Relaxed point defects in ZnInGaO4 (R3m)

Each is one defect in a periodic cell, named by the atoms that it adds and removes. Nearby atoms may have rearranged, and its site needn't be the most stable one. Unless it was free, the lattice is the bulk crystal's, which may come from another functional.

One interstitial H atom (Ga9HIn9O36Zn9, charge +1), loosely relaxed in r2SCAN:
64
Lattice="-4.9658 -8.601 0 4.9658 -8.601 0 -1.6553 -4.7783 8.588" pbc="T T T"
Zn -1.667 -14.323 0.034
Zn -4.949 -8.618 0.01
Zn 1.641 -8.595 0.034
Zn -3.297 -5.891 0.033
Zn 0.002 -5.732 0.001
Zn -1.538 -2.817 0.018
O 1.642 -12.423 0.163
O -0.018 -15.321 0.567
O -1.679 -12.409 0.57
O -3.302 -9.562 0.572
O -0.022 -9.54 0.573
O 3.323 -9.537 0.566
O -1.623 -6.722 0.58
O 1.645 -6.684 0.568
O 0.035 -3.831 0.577
O 1.665 -14.253 2.392
O 0.081 -11.513 2.413
O 3.239 -11.519 2.392
Ga 0.002 -15.273 2.522
O -1.652 -14.328 2.499
Ga -1.644 -12.419 2.539
O -3.307 -11.476 2.543
Ga -3.295 -9.565 2.523
Ga 0.005 -9.566 2.541
Ga 3.296 -9.571 2.521
O -1.645 -8.6 2.548
O 1.654 -8.604 2.5
Ga -1.647 -6.687 2.545
Ga 1.656 -6.687 2.527
Ga 0 -3.826 2.542
O -0.001 -17.203 2.574
O 0 -5.73 2.553
Ga 1.658 -12.429 2.782
O -1.678 -18.221 4.457
O -3.297 -15.296 4.472
O 0.043 -15.234 4.456
O -5.01 -12.386 4.484
O -1.608 -12.403 4.479
O -3.291 -9.568 4.469
O 0.01 -9.606 4.48
O -1.704 -6.665 4.482
O 1.662 -12.427 4.621
In -0.001 -17.196 5.38
In -1.651 -14.325 5.541
In -3.308 -11.46 5.536
In -1.656 -8.604 5.533
In 1.653 -8.607 5.541
In -0.003 -5.729 5.512
In 1.654 -14.349 5.668
In -0.012 -11.46 5.659
In 3.324 -11.454 5.669
O -1.631 -16.258 6.571
O -3.319 -13.37 6.587
O -4.949 -10.464 6.632
O -1.676 -10.497 6.63
O -3.333 -7.679 6.619
O -0.008 -7.638 6.586
O -1.627 -4.791 6.647
O -0.024 -13.392 6.659
O 1.656 -10.482 6.659
H 0.003 -17.273 7.778
Zn -1.781 -16.17 8.562
Zn -3.314 -13.386 8.552
Zn 0 -7.641 8.552

One interstitial H atom (Ga9HIn9O36Zn9, charge -1), loosely relaxed in r2SCAN:
64
Lattice="-4.9658 -8.601 0 4.9658 -8.601 0 -1.6553 -4.7783 8.588" pbc="T T T"
Zn 1.62 -8.619 0.049
Zn -1.66 -14.298 0.052
Zn 1.63 -14.342 0.062
Zn 3.303 -11.441 0.062
Zn -4.939 -8.618 0.055
Zn 0.014 -5.744 0.079
O -1.654 -12.368 0.538
O -3.261 -9.589 0.53
O -0.047 -9.589 0.538
O -0.027 -15.301 0.58
O 1.649 -12.421 0.584
O 3.304 -9.527 0.581
O -1.664 -6.695 0.591
O 1.676 -6.705 0.588
O -0.003 -3.816 0.591
O 0.165 -17.295 2.487
O 1.621 -14.351 2.523
O -1.657 -14.158 2.507
Ga -1.65 -12.352 2.547
O -3.311 -11.473 2.547
O 0.009 -11.475 2.542
O 3.308 -11.426 2.522
Ga -3.242 -9.598 2.544
Ga -0.063 -9.6 2.547
O 1.496 -8.689 2.512
O -1.652 -8.6 2.546
O 0.029 -5.751 2.529
Ga -0.11 -15.36 2.559
Ga 1.664 -12.427 2.562
Ga 3.314 -9.421 2.561
Ga 1.766 -6.756 2.56
Ga -1.66 -6.683 2.562
Ga -0.01 -3.822 2.562
H -1.641 -16.25 2.76
O -1.645 -18.171 4.514
O -3.312 -15.29 4.508
O 0.015 -15.293 4.514
O -4.975 -12.419 4.511
O -1.648 -12.378 4.536
O 1.661 -12.427 4.518
O -3.278 -9.577 4.54
O -0.038 -9.588 4.538
O -1.664 -6.686 4.511
In -1.653 -14.326 5.542
In 1.648 -8.609 5.54
In 0.012 -17.208 5.567
In 1.651 -14.335 5.591
In -3.306 -11.462 5.604
In -0.003 -11.468 5.621
In 3.308 -11.464 5.593
In -1.661 -8.609 5.604
In 0.002 -5.736 5.561
O -1.654 -16.248 6.598
O -3.313 -13.376 6.615
O -0.004 -7.646 6.613
O -1.649 -4.782 6.648
O -0.01 -13.388 6.651
O -4.971 -10.511 6.662
O -1.659 -10.511 6.697
O 1.656 -10.499 6.653
O -3.314 -7.64 6.663
Zn -1.648 -16.252 8.557
Zn -3.308 -13.372 8.576
Zn -0.009 -7.655 8.575

One interstitial Fe atom (FeGa9In9O36Zn9, charge +2, atomic moments summing to 3.9 μB), loosely relaxed in r2SCAN:
64
Lattice="-4.9658 -8.601 0 4.9658 -8.601 0 -1.6553 -4.7783 8.588" pbc="T T T"
Zn -0.202 -11.648 0.11
Zn 1.706 -8.32 0.12
Zn -1.458 -2.994 0.179
O 0.146 -9.634 0.419
O -0.004 -15.29 0.549
O 1.649 -12.4 0.497
O -3.306 -9.554 0.535
O 3.274 -9.567 0.491
O -1.659 -6.694 0.537
O -1.786 -12.495 0.611
O 1.652 -6.525 0.611
O 0.119 -3.888 0.616
O -0.016 -11.482 2.417
O 3.33 -11.479 2.432
O -1.6 -8.633 2.395
O 1.661 -8.569 2.419
O -0.005 -17.216 2.495
Ga 0.003 -15.293 2.508
O 1.664 -14.327 2.509
Ga 1.655 -12.421 2.507
Ga -3.29 -9.553 2.503
Ga 0.037 -9.575 2.509
Ga 3.304 -9.559 2.504
Ga -1.648 -6.71 2.504
O -1.646 -14.336 2.599
Ga -1.683 -12.428 2.573
O -3.308 -11.448 2.575
Ga 1.645 -6.651 2.575
O -0.019 -5.741 2.57
Ga 0.033 -3.839 2.587
O -1.703 -18.167 4.447
O 1.639 -12.377 4.449
O 0.015 -9.565 4.445
O -3.324 -15.327 4.501
O 0.013 -15.3 4.473
O -4.978 -12.418 4.506
O -1.627 -12.389 4.502
O -3.272 -9.514 4.467
O -1.669 -6.748 4.468
In -0.014 -17.249 5.416
In 1.69 -14.299 5.408
In -1.687 -14.314 5.451
In -1.646 -8.608 5.546
In -3.314 -11.457 5.552
In 3.304 -11.466 5.564
In 0.001 -11.446 5.558
In 1.638 -8.61 5.554
In -0.01 -5.737 5.557
O -1.605 -16.228 6.649
O -3.298 -13.385 6.594
O -4.974 -10.483 6.579
O -1.661 -10.491 6.606
O 1.65 -10.506 6.61
O -0.02 -7.653 6.606
O -1.686 -4.789 6.58
O 0.011 -13.428 6.653
O -3.446 -7.568 6.706
Fe 0.013 -15.281 7.689
Zn -4.963 -10.528 8.542
Zn -1.646 -4.781 8.545
Zn -3.287 -19.121 8.56
Zn -3.27 -13.403 8.563
Zn -1.691 -10.515 8.56
Zn -0.007 -7.616 8.558

One interstitial Fe atom (FeGa9In9O36Zn9, charge +4, atomic moments summing to 3.9 μB), loosely relaxed in r2SCAN:
64
Lattice="-4.9658 -8.601 0 4.9658 -8.601 0 -1.6553 -4.7783 8.588" pbc="T T T"
Zn -1.625 -14.352 0.012
Zn -3.338 -11.423 0.022
O 0.301 -9.73 0.045
Zn -0.053 -5.732 0.022
Zn -0.177 -11.717 0.189
Zn 1.784 -8.321 0.187
Zn -1.495 -2.96 0.19
O 1.657 -12.392 0.488
O 3.285 -9.574 0.488
O -3.327 -9.522 0.536
O -1.693 -6.692 0.536
O 0.013 -15.299 0.565
O -1.794 -12.498 0.617
O 1.649 -6.531 0.616
O 0.079 -3.868 0.612
O -1.519 -8.678 2.284
O -0.013 -11.405 2.357
O 1.595 -8.619 2.357
Ga 0.005 -15.292 2.499
Ga 1.656 -12.397 2.523
O 3.319 -11.472 2.453
Ga 3.288 -9.569 2.522
Ga -3.269 -9.549 2.49
Ga -1.641 -6.728 2.49
O -0.012 -17.232 2.576
O -1.667 -14.328 2.641
O 1.676 -14.307 2.573
Ga -1.689 -12.404 2.576
O -3.314 -11.44 2.57
Ga 1.622 -6.669 2.576
O -0.025 -5.743 2.571
Ga 0.023 -3.834 2.586
Ga 0.031 -9.573 2.773
O -3.341 -15.401 4.503
O 0.004 -15.292 4.46
O -4.968 -12.422 4.506
O -1.575 -12.339 4.503
O 1.592 -12.326 4.46
O -3.192 -9.491 4.464
O 3.194 -9.547 4.459
O -1.653 -6.821 4.464
O 0.018 -9.567 4.597
In -0.005 -17.281 5.273
In -1.722 -14.294 5.291
In 1.72 -14.289 5.274
In -3.304 -11.455 5.548
In -0.007 -5.745 5.546
In 3.307 -11.463 5.557
In -1.627 -8.614 5.638
In 0.005 -11.45 5.662
In 1.641 -8.612 5.662
O -4.965 -10.452 6.536
O -1.705 -4.806 6.535
O -3.257 -13.41 6.567
O -1.476 -16.216 6.66
O 0.064 -13.547 6.661
O -1.677 -10.503 6.655
O 1.673 -10.521 6.658
O -0.017 -7.628 6.657
O 1.346 -16.067 6.752
Fe -0.109 -15.228 7.55
Zn -3.325 -13.37 8.527
Zn -4.965 -10.518 8.494
Zn -1.65 -4.777 8.493

One interstitial Fe atom (FeGa9In9O36Zn9), loosely relaxed in r2SCAN:
64
Lattice="-4.9658 -8.601 0 4.9658 -8.601 0 -1.6553 -4.7783 8.588" pbc="T T T"
Zn -4.831 -8.546 0.144
Zn 1.487 -8.523 0.142
O 3.281 -9.548 0.282
O -1.646 -12.408 0.534
O -1.655 -6.708 0.514
O 1.644 -6.628 0.544
O -0.015 -3.806 0.508
O 0.014 -15.21 0.559
O 1.662 -12.527 0.623
O -3.246 -9.59 0.555
O -0.043 -9.642 0.566
O -0.043 -17.25 2.348
O -1.698 -14.302 2.441
O 3.296 -11.448 2.437
O 1.667 -8.604 2.378
Ga -1.55 -6.738 2.439
O 0.027 -5.695 2.415
Ga -0.098 -15.303 2.46
Ga -1.659 -12.417 2.499
O -3.313 -11.484 2.458
O 0.025 -11.516 2.53
Ga -3.287 -9.581 2.504
Ga 0.005 -9.61 2.517
Ga 3.286 -9.57 2.51
O -1.625 -8.636 2.484
Ga 1.65 -6.658 2.521
Ga 0.003 -3.807 2.491
Ga 1.667 -12.479 2.615
O 1.672 -14.46 2.711
O -1.682 -18.144 4.433
O -0.256 -15.393 4.365
O -3.315 -15.311 4.444
O -4.973 -12.412 4.43
O -1.66 -12.417 4.441
O -3.332 -9.582 4.415
O 0.056 -9.551 4.437
O -1.381 -6.745 4.375
Fe 1.672 -15.257 4.514
O 1.679 -12.411 4.535
In -0.04 -17.226 5.513
In -1.67 -14.327 5.531
In -3.307 -11.468 5.507
In -0.005 -11.441 5.482
In 3.323 -11.439 5.494
In -1.611 -8.612 5.488
In 0.015 -5.711 5.546
In 1.665 -8.583 5.571
O -3.315 -7.676 6.509
O -1.639 -16.249 6.623
In 1.645 -14.049 6.564
O -3.307 -13.365 6.578
O -4.955 -10.492 6.565
O -1.666 -10.475 6.558
O 1.66 -10.507 6.597
O 0.006 -7.638 6.601
O -0.252 -13.198 6.751
O -1.422 -4.599 6.765
Zn -3.29 -13.42 8.528
Zn -4.947 -10.543 8.495
Zn -1.649 -10.489 8.517
Zn 1.632 -10.478 8.546
Zn -1.624 -16.313 8.578
Zn -3.351 -7.739 8.58
Zn 0.005 -7.66 8.552

One interstitial Fe atom (FeGa9In9O36Zn9, charge +1, atomic moments summing to 3.2 μB), relaxed in r2SCAN:
64
Lattice="-4.9658 -8.601 0 4.9658 -8.601 0 -1.6553 -4.7783 8.588" pbc="T T T"
Zn -0.226 -11.558 0.125
Zn 1.63 -8.368 0.144
Zn -1.39 -3.012 0.103
O 0.004 -15.29 0.546
O 1.685 -12.322 0.463
O -3.321 -9.558 0.535
O 0.016 -9.569 0.5
O 3.257 -9.626 0.473
O -1.661 -6.678 0.534
O -1.763 -12.509 0.605
O 1.674 -6.556 0.605
O 0.155 -3.912 0.62
O -0.011 -11.479 2.414
O 1.66 -8.586 2.415
O -0.023 -17.216 2.468
Ga 0.008 -15.292 2.507
O 1.658 -14.297 2.462
Ga 1.664 -12.396 2.503
O 3.348 -11.489 2.45
Ga -3.307 -9.552 2.508
Ga -0.003 -9.555 2.517
Ga 3.3 -9.574 2.505
O -1.647 -8.602 2.451
Ga -1.656 -6.691 2.506
O -1.647 -14.34 2.616
Ga -1.676 -12.429 2.568
O -3.299 -11.449 2.561
Ga 1.649 -6.667 2.567
O -0.009 -5.748 2.559
Ga 0.047 -3.847 2.587
O 0.015 -9.567 4.448
O -1.693 -18.16 4.456
O -3.336 -15.34 4.492
O 0.035 -15.309 4.466
O -4.969 -12.421 4.506
O -1.624 -12.379 4.496
O 1.637 -12.389 4.458
O -3.289 -9.535 4.467
O -1.663 -6.718 4.464
In -1.696 -14.315 5.399
In 1.695 -14.315 5.448
In 0.001 -17.244 5.451
In -1.644 -8.608 5.531
In -3.313 -11.454 5.565
In 0.004 -11.458 5.565
In 3.31 -11.466 5.558
In 1.646 -8.611 5.563
In -0.012 -5.738 5.564
O -1.589 -16.186 6.647
O -3.299 -13.385 6.578
O -4.977 -10.485 6.597
O -1.647 -10.504 6.609
O 1.653 -10.513 6.607
O -0.006 -7.656 6.607
O -1.684 -4.78 6.594
O -0.02 -13.486 6.66
O -3.346 -7.622 6.671
Fe 0.004 -15.288 7.698
Zn -3.321 -13.372 8.545
Zn -3.278 -19.134 8.553
Zn 0.003 -19.086 8.561
Zn -4.952 -16.221 8.559
Zn 3.297 -13.391 8.559
Zn -1.671 -10.536 8.561

One interstitial Fe atom (FeGa9In9O36Zn9, charge +3, atomic moments summing to 4.8 μB), loosely relaxed in r2SCAN:
64
Lattice="-4.9658 -8.601 0 4.9658 -8.601 0 -1.6553 -4.7783 8.588" pbc="T T T"
Zn -0.242 -11.592 0.157
Zn 1.64 -8.324 0.163
Zn -1.41 -3.014 0.189
O 1.657 -12.3 0.442
O 0.114 -9.621 0.422
O 3.202 -9.623 0.441
O 0.003 -15.293 0.546
O -3.327 -9.555 0.531
O -1.666 -6.676 0.53
O -1.787 -12.507 0.614
O 1.662 -6.529 0.614
O 0.145 -3.905 0.631
O -0.015 -11.475 2.403
O 3.337 -11.483 2.426
O -1.613 -8.625 2.384
O 1.656 -8.579 2.403
O -0.033 -17.228 2.479
Ga 0.002 -15.291 2.496
O 1.662 -14.292 2.48
Ga 1.654 -12.394 2.513
Ga -3.298 -9.555 2.494
Ga 0.017 -9.565 2.526
Ga 3.286 -9.57 2.513
Ga -1.651 -6.701 2.494
O -1.651 -14.335 2.629
Ga -1.683 -12.426 2.578
O -3.302 -11.45 2.584
Ga 1.645 -6.659 2.579
O -0.012 -5.748 2.584
Ga 0.047 -3.848 2.606
O 0.02 -9.567 4.446
O -1.718 -18.161 4.461
O -3.32 -15.359 4.511
O 0.03 -15.307 4.462
O -4.976 -12.417 4.52
O -1.599 -12.378 4.511
O 1.627 -12.367 4.46
O -3.258 -9.515 4.462
O -1.664 -6.756 4.462
In -0.001 -17.267 5.37
In -1.697 -14.306 5.382
In 1.712 -14.297 5.367
In -1.627 -8.618 5.533
In -3.305 -11.458 5.564
In 3.309 -11.47 5.582
In 0.007 -11.438 5.564
In 1.632 -8.62 5.567
In -0.006 -5.741 5.564
O -3.281 -13.395 6.582
O -4.969 -10.464 6.579
O -1.646 -10.495 6.61
O 1.652 -10.509 6.618
O -0.011 -7.659 6.609
O -1.698 -4.801 6.582
O -1.496 -16.164 6.697
O 0.011 -13.555 6.702
O -3.46 -7.556 6.713
Fe 0.025 -15.296 7.658
Zn 0.001 -19.096 8.542
Zn -3.306 -13.383 8.55
Zn 3.296 -13.391 8.544
Zn -3.283 -19.128 8.567
Zn -1.682 -10.522 8.563
Zn -0.003 -7.618 8.562

One interstitial Mg atom (Ga9In9MgO36Zn9, charge +2), loosely relaxed in r2SCAN:
64
Lattice="-4.9658 -8.601 0 4.9658 -8.601 0 -1.6553 -4.7783 8.588" pbc="T T T"
Zn -0.242 -11.594 0.115
Zn 1.644 -8.326 0.116
Zn -1.407 -3.009 0.102
O 1.66 -12.307 0.437
O 0.112 -9.621 0.42
O 3.212 -9.618 0.437
O 0.003 -15.292 0.526
O -3.326 -9.557 0.512
O -1.663 -6.677 0.511
O -1.787 -12.511 0.594
O 1.664 -6.53 0.594
O 0.138 -3.903 0.602
O -0.021 -11.481 2.398
O 3.342 -11.484 2.421
O -1.62 -8.621 2.374
O 1.656 -8.573 2.399
O -0.024 -17.221 2.456
Ga 0.003 -15.292 2.482
O 1.661 -14.303 2.455
Ga 1.659 -12.399 2.47
O -3.305 -11.451 2.548
Ga -3.301 -9.555 2.479
Ga 0.018 -9.566 2.496
Ga 3.292 -9.569 2.47
Ga -1.651 -6.698 2.479
O -0.012 -5.746 2.549
O -1.647 -14.338 2.589
Ga -1.684 -12.431 2.56
Ga 1.649 -6.657 2.56
Ga 0.04 -3.844 2.571
O -1.7 -18.162 4.427
O 0.026 -15.304 4.442
O 1.637 -12.381 4.427
O 0.016 -9.564 4.431
O -3.271 -9.525 4.439
O -1.663 -6.739 4.439
O -3.322 -15.334 4.488
O -4.967 -12.422 4.488
O -1.623 -12.39 4.487
In -0.002 -17.25 5.392
In -1.686 -14.314 5.414
In 1.697 -14.307 5.394
In -3.311 -11.459 5.546
In 0.006 -11.461 5.546
In 3.313 -11.469 5.537
In -1.649 -8.602 5.53
In 1.654 -8.609 5.547
In -0.01 -5.736 5.546
O -3.295 -13.388 6.577
O -4.972 -10.479 6.566
O -1.65 -10.498 6.589
O 1.656 -10.512 6.588
O -0.006 -7.655 6.588
O -1.686 -4.787 6.567
O -1.546 -16.191 6.658
O 0.009 -13.497 6.66
O -3.413 -7.585 6.664
Mg 0.009 -15.294 7.66
Zn 0 -19.085 8.532
Zn 3.287 -13.394 8.533
Zn -1.679 -10.525 8.542
Zn 1.687 -10.53 8.538
Zn 0 -7.62 8.542
Zn -3.291 -13.391 8.55

One interstitial B atom (BGa9In9O36Zn9, charge +3), loosely relaxed in r2SCAN:
64
Lattice="-4.9658 -8.601 0 4.9658 -8.601 0 -1.6553 -4.7783 8.588" pbc="T T T"
Zn -1.642 -14.297 0.04
Zn -0.032 -11.462 0.036
O 3.165 -9.624 0.06
Zn 1.447 -8.431 0.199
Zn -1.596 -3.105 0.221
O 0.019 -15.307 0.54
O 1.628 -12.485 0.55
O -0.065 -9.546 0.547
O -1.642 -6.682 0.539
O -1.678 -12.402 0.584
O -3.336 -9.565 0.558
O 1.651 -6.601 0.577
O 0.101 -3.842 0.607
O -0.106 -17.279 2.371
O 3.329 -11.395 2.378
O 1.724 -8.625 2.378
Ga -0.038 -15.336 2.476
O -1.645 -14.32 2.512
Ga -1.636 -12.415 2.545
Ga 1.642 -12.379 2.481
O -0.002 -11.45 2.473
Ga -0.009 -9.552 2.514
Ga -3.335 -9.546 2.528
O -1.672 -8.622 2.513
Ga -1.598 -6.719 2.459
O 0.018 -5.72 2.534
O 1.67 -14.334 2.634
Ga 1.669 -6.665 2.565
Ga 0.047 -3.817 2.579
O -3.272 -11.443 2.683
Ga 3.284 -9.569 2.793
O -0.018 -15.363 4.428
O 1.68 -12.283 4.424
O 0.086 -9.522 4.438
O -1.56 -6.764 4.424
O -3.305 -15.346 4.486
O -1.525 -12.464 4.547
O -5.011 -12.401 4.501
O -3.336 -9.424 4.53
O -1.675 -18.17 4.621
In 1.746 -14.283 4.96
In -1.667 -14.38 5.514
In -3.291 -11.456 5.483
In 0.041 -11.389 5.505
In -1.578 -8.615 5.453
In 0.013 -5.729 5.55
In -0.024 -17.188 5.63
In 3.325 -11.48 5.685
In 1.648 -8.591 5.668
O -1.743 -4.849 6.532
O -3.281 -13.368 6.573
O -4.911 -10.496 6.615
O -1.637 -10.478 6.567
O -0.05 -7.642 6.611
O -1.649 -16.219 6.656
O 0.235 -13.734 6.712
O 1.623 -10.545 6.663
O 1.471 -15.874 6.751
B 1.087 -14.66 7.353
Zn -6.587 -13.379 8.527
Zn -3.365 -13.379 8.539
Zn -4.958 -10.558 8.549
Zn -1.651 -10.492 8.545
Zn -4.937 -16.226 8.56

One interstitial B atom (BGa9In9O36Zn9, charge +1), loosely relaxed in r2SCAN:
64
Lattice="-4.9658 -8.601 0 4.9658 -8.601 0 -1.6553 -4.7783 8.588" pbc="T T T"
Zn -3.316 -11.46 0.017
Zn -0.011 -5.73 0.017
Zn -1.625 -2.884 0.145
Zn -0.018 -11.485 0.151
Zn 1.659 -8.575 0.152
O -1.659 -12.452 0.53
O -3.335 -9.528 0.515
O -0.014 -9.549 0.547
O -1.691 -6.683 0.515
O 1.677 -6.671 0.529
O 0.004 -3.823 0.546
O 0.021 -15.304 0.556
O 1.666 -12.471 0.578
O 3.354 -9.542 0.577
O -0.002 -11.463 2.449
O 1.651 -8.599 2.449
Ga 0.005 -15.294 2.476
Ga -1.658 -12.401 2.501
Ga 1.655 -12.414 2.516
O -3.308 -11.464 2.467
O 3.316 -11.469 2.521
Ga -3.283 -9.559 2.467
Ga 3.302 -9.558 2.516
Ga -0.01 -9.55 2.513
O -1.652 -8.601 2.458
Ga -1.638 -6.71 2.466
Ga 1.635 -6.696 2.5
O 0 -5.735 2.467
Ga 0.01 -3.826 2.539
O 0.013 -17.223 2.648
O -1.676 -14.322 2.597
O 1.68 -14.334 2.648
O -0.015 -15.281 4.436
O 0.009 -9.561 4.444
O -4.952 -12.43 4.484
O -1.611 -12.337 4.474
O 1.597 -12.337 4.478
O -3.204 -9.572 4.465
O 3.206 -9.546 4.478
O -1.587 -6.773 4.464
O 1.604 -6.771 4.474
In 0.011 -17.312 5.208
In -1.761 -14.272 5.244
In 1.758 -14.288 5.206
In -1.594 -8.636 5.527
In -3.307 -11.463 5.587
In 3.31 -11.466 5.553
In -0.002 -11.4 5.552
In 1.595 -8.633 5.553
In -0.001 -5.737 5.587
O -4.976 -10.448 6.538
O -1.715 -4.8 6.537
O -3.268 -13.403 6.562
O -1.645 -10.505 6.636
O 1.661 -10.515 6.621
O 0 -7.656 6.635
O 1.217 -15.989 6.747
O 0.008 -13.894 6.749
O -1.202 -15.993 6.75
B 0.005 -15.29 6.89
Zn -3.305 -13.383 8.541
Zn -4.967 -10.505 8.495
Zn -1.664 -4.783 8.494
Zn -3.292 -19.123 8.567

One interstitial Al atom (AlGa9In9O36Zn9, charge +3), relaxed in r2SCAN:
64
Lattice="-4.9658 -8.601 0 4.9658 -8.601 0 -1.6553 -4.7783 8.588" pbc="T T T"
Zn -1.681 -14.287 0.001
Zn -4.748 -8.517 0.172
Zn 1.425 -8.474 0.182
Zn -1.627 -3.119 0.162
O 3.298 -9.552 0.433
O 0.007 -15.241 0.525
O 1.606 -12.467 0.524
O -1.66 -6.693 0.525
O -1.691 -12.411 0.592
O -3.258 -9.623 0.593
O -0.054 -9.59 0.562
O 1.649 -6.634 0.564
O 0.076 -3.847 0.594
O -0.019 -17.231 2.394
Ga -0.076 -15.307 2.449
Ga 1.626 -12.353 2.445
O 3.321 -11.443 2.39
O 1.669 -8.613 2.425
Ga -1.592 -6.731 2.436
O -1.673 -14.323 2.491
O -0.025 -11.464 2.49
O -1.658 -8.618 2.508
O 0.009 -5.73 2.514
O 1.651 -14.335 2.569
Ga -1.664 -12.423 2.554
Ga -3.297 -9.571 2.577
Ga -0.017 -9.571 2.559
Ga 3.304 -9.557 2.587
Ga 1.655 -6.673 2.56
Ga 0.012 -3.834 2.577
O -3.315 -11.472 2.703
O -0.096 -15.371 4.405
O 1.672 -12.297 4.401
O -1.568 -6.747 4.413
O -1.652 -18.164 4.489
O -3.305 -15.311 4.484
O -5.067 -12.46 4.533
O -1.58 -12.472 4.537
O 0.015 -9.556 4.482
O -3.332 -9.46 4.532
In 1.649 -14.327 4.75
In -3.313 -11.47 5.495
In -0.021 -17.197 5.608
In -1.669 -14.355 5.578
In 0.007 -11.45 5.577
In 3.29 -11.457 5.61
In -1.639 -8.601 5.561
In 1.653 -8.605 5.558
In 0.004 -5.756 5.559
O -1.653 -16.24 6.623
O -3.329 -13.372 6.596
O -4.96 -10.52 6.591
O -1.673 -10.507 6.595
O 1.646 -10.523 6.626
O -0.022 -7.637 6.601
O 0.202 -13.502 6.652
O -3.318 -7.403 6.681
O -1.882 -4.906 6.669
Al 1.635 -14.332 7.302
Zn -4.95 -10.532 8.527
Zn 0.016 -7.663 8.549
Zn -1.719 -16.26 8.586
Zn -3.321 -13.399 8.555
Zn -1.65 -10.504 8.552

One interstitial Al atom (AlGa9In9O36Zn9, charge +1), loosely relaxed in r2SCAN:
64
Lattice="-4.9658 -8.601 0 4.9658 -8.601 0 -1.6553 -4.7783 8.588" pbc="T T T"
Zn -4.765 -8.533 0.133
Zn -1.623 -3.094 0.13
Zn 1.457 -8.496 0.157
O 3.318 -9.578 0.443
O 0.007 -15.219 0.512
O 1.589 -12.485 0.511
O -1.644 -12.442 0.519
O -1.651 -6.704 0.47
O -3.22 -9.609 0.573
O -0.076 -9.612 0.573
O 1.66 -6.611 0.572
O 0.079 -3.891 0.574
O -0.006 -17.217 2.397
Ga -0.085 -15.321 2.403
Ga 1.63 -12.354 2.404
O 3.312 -11.474 2.402
O 1.654 -8.611 2.394
Ga -1.569 -6.75 2.368
O 1.674 -14.358 2.523
O -1.663 -14.341 2.538
Ga -1.659 -12.432 2.487
O -3.299 -11.484 2.523
O -0.007 -11.475 2.528
Ga -3.28 -9.585 2.52
Ga -0.017 -9.577 2.532
Ga 3.304 -9.565 2.498
Ga 1.655 -6.682 2.532
O -0.004 -5.761 2.545
Ga 0.033 -3.849 2.52
O -1.642 -8.598 2.553
Al 1.67 -14.354 4.332
O -1.654 -18.171 4.423
O 0.127 -15.249 4.403
O 1.669 -12.569 4.401
O -5.005 -12.436 4.436
O -1.64 -12.442 4.44
O -3.332 -9.536 4.436
O -1.766 -6.635 4.436
O -3.309 -15.326 4.459
O 0.022 -9.563 4.459
In 0.015 -17.218 5.533
In -1.657 -14.324 5.508
In -3.313 -11.479 5.49
In -0.021 -11.491 5.513
In 3.321 -11.493 5.531
In -1.669 -8.614 5.512
In 1.654 -8.612 5.541
In -0.008 -5.734 5.518
O -1.625 -16.239 6.538
O -3.322 -13.384 6.542
O 1.655 -10.56 6.537
O -4.967 -10.525 6.537
O -1.668 -10.518 6.542
O -0.031 -7.641 6.563
O -0.21 -13.271 6.745
O -3.307 -7.874 6.737
O -1.469 -4.684 6.74
In 1.639 -14.338 6.91
Zn -1.682 -16.249 8.5
Zn -3.301 -13.41 8.471
Zn -4.952 -10.534 8.453
Zn -1.631 -10.521 8.473
Zn 1.636 -10.501 8.496
Zn 0.014 -7.665 8.534

One interstitial Al atom (AlGa9In9O36Zn9, charge +2, atomic moments summing to 0.7 μB), loosely relaxed in r2SCAN:
64
Lattice="-4.9658 -8.601 0 4.9658 -8.601 0 -1.6553 -4.7783 8.588" pbc="T T T"
Zn -4.76 -8.532 0.136
Zn -1.622 -3.101 0.134
Zn 1.453 -8.493 0.165
O 3.32 -9.577 0.43
O 0.004 -15.224 0.508
O 1.588 -12.479 0.506
O -1.645 -12.44 0.529
O -1.65 -6.705 0.466
O -3.226 -9.611 0.58
O -0.078 -9.61 0.572
O 1.658 -6.61 0.573
O 0.078 -3.889 0.58
O -0.009 -17.215 2.405
Ga -0.089 -15.323 2.398
Ga 1.629 -12.348 2.397
O 3.308 -11.472 2.405
O 1.658 -8.614 2.393
Ga -1.566 -6.752 2.358
O 1.675 -14.357 2.5
O -1.659 -14.343 2.543
Ga -1.658 -12.432 2.495
O -3.298 -11.485 2.542
O -0.004 -11.476 2.536
Ga -3.281 -9.586 2.526
Ga -0.016 -9.576 2.532
Ga 3.303 -9.566 2.498
Ga 1.656 -6.683 2.532
Ga 0.032 -3.849 2.527
O -1.643 -8.595 2.559
O -0.007 -5.764 2.555
Al 1.674 -14.355 4.293
O -1.655 -18.17 4.423
O 0.14 -15.241 4.412
O 1.671 -12.583 4.41
O -5.011 -12.438 4.445
O -3.332 -9.529 4.445
O -1.776 -6.63 4.447
O -3.307 -15.328 4.458
O -1.632 -12.447 4.452
O 0.024 -9.561 4.458
In 0.01 -17.218 5.528
In -1.658 -14.327 5.503
In -3.311 -11.479 5.487
In -0.018 -11.487 5.506
In 3.319 -11.487 5.527
In -1.664 -8.612 5.506
In 1.654 -8.613 5.54
In -0.006 -5.738 5.509
O -1.621 -16.234 6.536
O -3.322 -13.387 6.54
O 1.653 -10.566 6.537
O -4.966 -10.524 6.538
O -1.665 -10.515 6.542
O -0.035 -7.637 6.563
O -0.162 -13.298 6.736
O -3.311 -7.827 6.727
O -1.509 -4.705 6.729
In 1.643 -14.341 6.911
Zn -1.69 -16.248 8.499
Zn -3.307 -13.412 8.471
Zn -4.953 -10.532 8.455
Zn -1.632 -10.518 8.473
Zn 1.635 -10.497 8.499
Zn 0.015 -7.669 8.535
